Relaxed surfaces of BaSiSe3 (Pnma)

Miller indices refer to the conventional cell with roughly a = 6.1 Å, b = 14.2 Å, c = 6.5 Å. A slab's termination, or an adsorbate's site, needn't be the most stable one. Unless it was free, the lattice is the bulk crystal's, which may come from another functional.

A (011) slab (16 Ba, 48 Se and 16 Si atoms), relaxed in r2SCAN with the first 28 atoms held:
80
Lattice="12.2534 0 0 0 15.6708 0 0 0 27.5382" pbc="T T F"
Si 3.757 5.626 11.692
Si 9.884 5.626 11.692
Si 5.433 13.461 11.692
Si 11.56 13.461 11.692
Se 6.093 5.76 11.988
Se 12.219 5.76 11.988
Se 3.097 13.595 11.988
Se 9.224 13.595 11.988
Se 3.118 4.111 13.222
Se 9.245 4.111 13.222
Se 6.072 11.946 13.222
Se 12.198 11.946 13.222
Ba 0 2.644 13.769
Ba 6.127 2.644 13.769
Ba 3.063 10.48 13.769
Ba 9.19 10.48 13.769
Se 3.008 1.178 14.317
Se 9.135 1.178 14.317
Se 0.055 9.013 14.317
Se 6.182 9.013 14.317
Se 3.029 7.364 15.55
Se 9.156 7.364 15.55
Se 0.034 15.2 15.55
Se 6.161 15.2 15.55
Si 0.694 7.498 15.846
Si 6.82 7.498 15.846
Si 2.37 15.333 15.846
Si 8.496 15.333 15.846
Ba 3.164 7.56 8.295
Ba 12.153 15.395 8.295
Se 0.14 6.546 8.398
Se 6.18 6.573 8.442
Se 2.923 14.381 8.398
Se 9.137 14.409 8.442
Se 3.012 4.641 9.715
Se 9.124 4.739 9.698
Se 0.051 12.477 9.715
Se 6.193 12.575 9.698
Se 0.04 2.775 9.816
Se 3.023 10.611 9.816
Se 6.138 2.81 9.897
Si 0.662 4.965 9.894
Si 6.782 4.969 9.91
Se 9.178 10.645 9.897
Si 2.401 12.801 9.894
Si 8.534 12.804 9.91
Ba 8.962 1.278 10.843
Ba 6.355 9.114 10.843
Ba 3.182 1.226 10.862
Ba 12.135 9.061 10.862
Se 3.13 7.797 11.535
Se 12.187 15.632 11.535
Se 9.259 7.784 11.743
Se 6.058 15.619 11.743
Se 0.079 5.338 15.801
Se 2.985 13.173 15.801
Se 6.2 5.323 15.995
Se 9.117 13.159 15.995
Ba 2.951 3.968 16.711
Ba 9.408 4.098 16.654
Ba 0.112 11.803 16.711
Ba 5.909 11.933 16.654
Si 11.601 0.338 17.618
Se 12.218 2.494 17.638
Si 3.715 8.174 17.618
Se 3.098 10.33 17.638
Si 5.456 0.302 17.655
Se 6.082 2.503 17.732
Si 9.861 8.137 17.655
Se 9.235 10.339 17.732
Se 3.125 0.551 17.846
Se 9.237 0.637 17.821
Se 12.192 8.386 17.846
Se 6.08 8.472 17.821
Se 3.199 6.579 19.111
Se 9.242 6.552 19.123
Se 6.075 14.388 19.123
Se 12.118 14.414 19.111
Ba 6.196 5.553 19.234
Ba 9.121 13.389 19.234

A (001) slab (8 Ba, 24 Se and 8 Si atoms), relaxed in r2SCAN:
40
Lattice="6.1267 0 0 0 14.2876 0 0 0 26.7941" pbc="T T F"
Se 6.106 3.572 7.723
Si 4.074 3.572 8.43
Se 2.961 8.708 8.418
Se 2.961 12.724 8.418
Ba 6.123 0.115 8.645
Ba 6.123 7.029 8.645
Se 3.137 1.616 8.732
Se 3.137 5.528 8.732
Se 0.008 10.716 8.868
Si 2.358 10.716 9.209
Si 5.395 10.716 11.064
Se 3.075 10.716 11.434
Se 0.035 1.558 11.681
Se 0.035 5.585 11.681
Ba 3.038 7.192 11.777
Ba 3.038 14.239 11.777
Se 6.051 8.711 11.852
Se 6.051 12.721 11.852
Se 3.012 3.572 12.15
Si 0.678 3.572 12.444
Si 3.741 3.572 14.35
Se 6.075 3.572 14.644
Se 2.988 8.711 14.942
Se 2.988 12.721 14.942
Ba 6.101 7.192 15.017
Ba 6.101 14.239 15.017
Se 3.099 1.558 15.113
Se 3.099 5.585 15.113
Se 0.012 10.716 15.36
Si 2.332 10.716 15.73
Si 5.422 10.716 17.585
Se 3.071 10.716 17.926
Ba 3.059 0.115 18.15
Se 0.074 1.616 18.062
Se 0.074 5.528 18.062
Ba 3.059 7.029 18.15
Si 1.011 3.572 18.364
Se 6.024 8.708 18.376
Se 6.024 12.724 18.376
Se 3.042 3.572 19.071

A (011) slab (8 Ba, 24 Se and 8 Si atoms), relaxed in r2SCAN with the first 14 atoms held:
40
Lattice="6.1267 0 0 0 15.6708 0 0 0 26.9907" pbc="T T F"
Se 3.118 7.776 11.57
Se 6.072 15.611 11.57
Si 3.757 5.626 11.692
Si 5.433 13.461 11.692
Se 6.093 5.76 11.988
Se 3.097 13.595 11.988
Se 3.118 4.111 13.222
Se 6.072 11.946 13.222
Ba 0 2.644 13.769
Ba 3.063 10.48 13.769
Se 3.008 1.178 14.317
Se 0.055 9.013 14.317
Se 3.029 7.364 15.55
Se 0.034 15.2 15.55
Se 0.096 6.685 8.36
Ba 3.143 7.687 8.401
Se 2.967 14.52 8.36
Ba 6.047 15.522 8.401
Se 2.959 4.717 9.649
Se 0.105 12.552 9.649
Se 6.062 2.849 9.67
Se 3.128 10.684 9.67
Si 0.61 5.012 9.886
Si 2.453 12.848 9.886
Ba 3.017 1.36 11.204
Ba 0.046 9.196 11.204
Se 0.023 5.36 15.657
Se 3.04 13.195 15.657
Si 0.719 7.462 15.862
Si 2.344 15.298 15.862
Ba 3.026 4.274 17.18
Ba 0.037 12.109 17.18
Se 5.984 2.618 17.333
Se 3.206 10.453 17.333
Si 5.427 0.438 17.608
Si 3.763 8.274 17.608
Se 3.07 0.532 17.824
Se 6.12 8.367 17.824
Se 3.071 6.912 19.175
Se 6.119 14.747 19.175

A (101) slab (12 Ba, 36 Se and 12 Si atoms), relaxed in r2SCAN:
60
Lattice="8.8868 0 0 0 14.2876 0 0 0 29.1768" pbc="T T F"
Se 2.017 8.726 8.135
Se 6.383 8.785 8.108
Se 6.383 12.647 8.108
Se 2.017 12.705 8.135
Si 5.704 10.716 8.785
Si 2.066 10.716 9.119
Se 7.985 3.572 9.368
Se 4.349 3.572 10.186
Ba 8.679 7.248 10.174
Ba 8.679 14.183 10.174
Ba 4.244 7.34 10.288
Ba 4.244 14.091 10.288
Se 4.116 10.716 10.419
Se 0.152 10.716 10.557
Si 6.57 3.572 11.05
Se 2.002 1.549 12.082
Si 2.993 3.572 12.078
Se 2.002 5.595 12.082
Se 6.59 1.583 12.192
Se 6.59 5.56 12.192
Se 6.536 8.715 12.495
Se 6.536 12.716 12.495
Se 2.185 8.698 12.647
Si 1.192 10.716 12.615
Se 2.185 12.733 12.647
Si 6.637 10.716 13.538
Se 4.077 3.572 14.165
Se 8.732 10.716 14.536
Ba 0 0 14.588
Ba 4.443 0 14.588
Se 0.155 3.572 14.64
Ba 0 7.144 14.588
Ba 4.443 7.144 14.588
Se 4.81 10.716 15.012
Si 2.25 3.572 15.638
Se 6.702 1.554 16.529
Se 6.702 5.59 16.529
Si 7.694 3.572 16.561
Se 2.351 1.571 16.681
Se 2.351 5.573 16.681
Se 2.297 8.727 16.985
Se 2.297 12.704 16.985
Se 6.885 8.692 17.095
Si 5.894 10.716 17.099
Se 6.885 12.739 17.095
Si 2.317 10.716 18.127
Se 8.735 3.572 18.62
Se 4.771 3.572 18.758
Ba 4.643 0.197 18.889
Ba 4.643 6.947 18.889
Ba 0.208 0.104 19.003
Ba 0.208 7.039 19.003
Se 4.538 10.716 18.991
Se 0.902 10.716 19.809
Si 6.821 3.572 20.058
Si 3.183 3.572 20.392
Se 6.87 1.582 21.042
Se 6.87 5.561 21.042
Se 2.504 1.641 21.069
Se 2.504 5.503 21.069

A (100) slab (8 Ba, 24 Se and 8 Si atoms), relaxed in r2SCAN:
40
Lattice="6.4373 0 0 0 14.2876 0 0 0 26.3775" pbc="T T F"
Se 6.307 1.568 8.121
Se 6.307 5.576 8.121
Si 0.634 3.572 8.287
Se 2.886 3.572 8.583
Se 3.472 10.716 8.58
Ba 3.223 7.508 8.668
Se 0.032 8.718 8.665
Se 0.032 12.713 8.665
Ba 3.223 13.923 8.668
Si 5.596 10.716 9.261
Si 2.676 3.572 10.93
Se 3.419 1.535 11.514
Se 3.419 5.609 11.514
Se 0.451 3.572 11.601
Se 6.084 10.716 11.649
Ba 0.013 7.254 11.653
Ba 0.013 14.178 11.653
Se 3.118 8.697 11.828
Se 3.118 12.734 11.828
Si 3.926 10.716 12.41
Si 0.707 3.572 13.967
Se 6.337 1.553 14.549
Se 6.337 5.591 14.549
Ba 3.232 0.11 14.725
Se 2.865 3.572 14.728
Ba 3.232 7.034 14.725
Se 3.669 10.716 14.777
Se 0.2 8.679 14.863
Se 0.2 12.753 14.863
Si 5.895 10.716 15.447
Si 2.378 3.572 17.116
Ba 0.004 0.365 17.709
Se 3.25 1.575 17.712
Se 3.25 5.569 17.712
Ba 0.004 6.779 17.709
Se 0.253 3.572 17.797
Se 6.104 10.716 17.795
Si 3.852 10.716 18.091
Se 3.089 8.711 18.257
Se 3.089 12.72 18.257
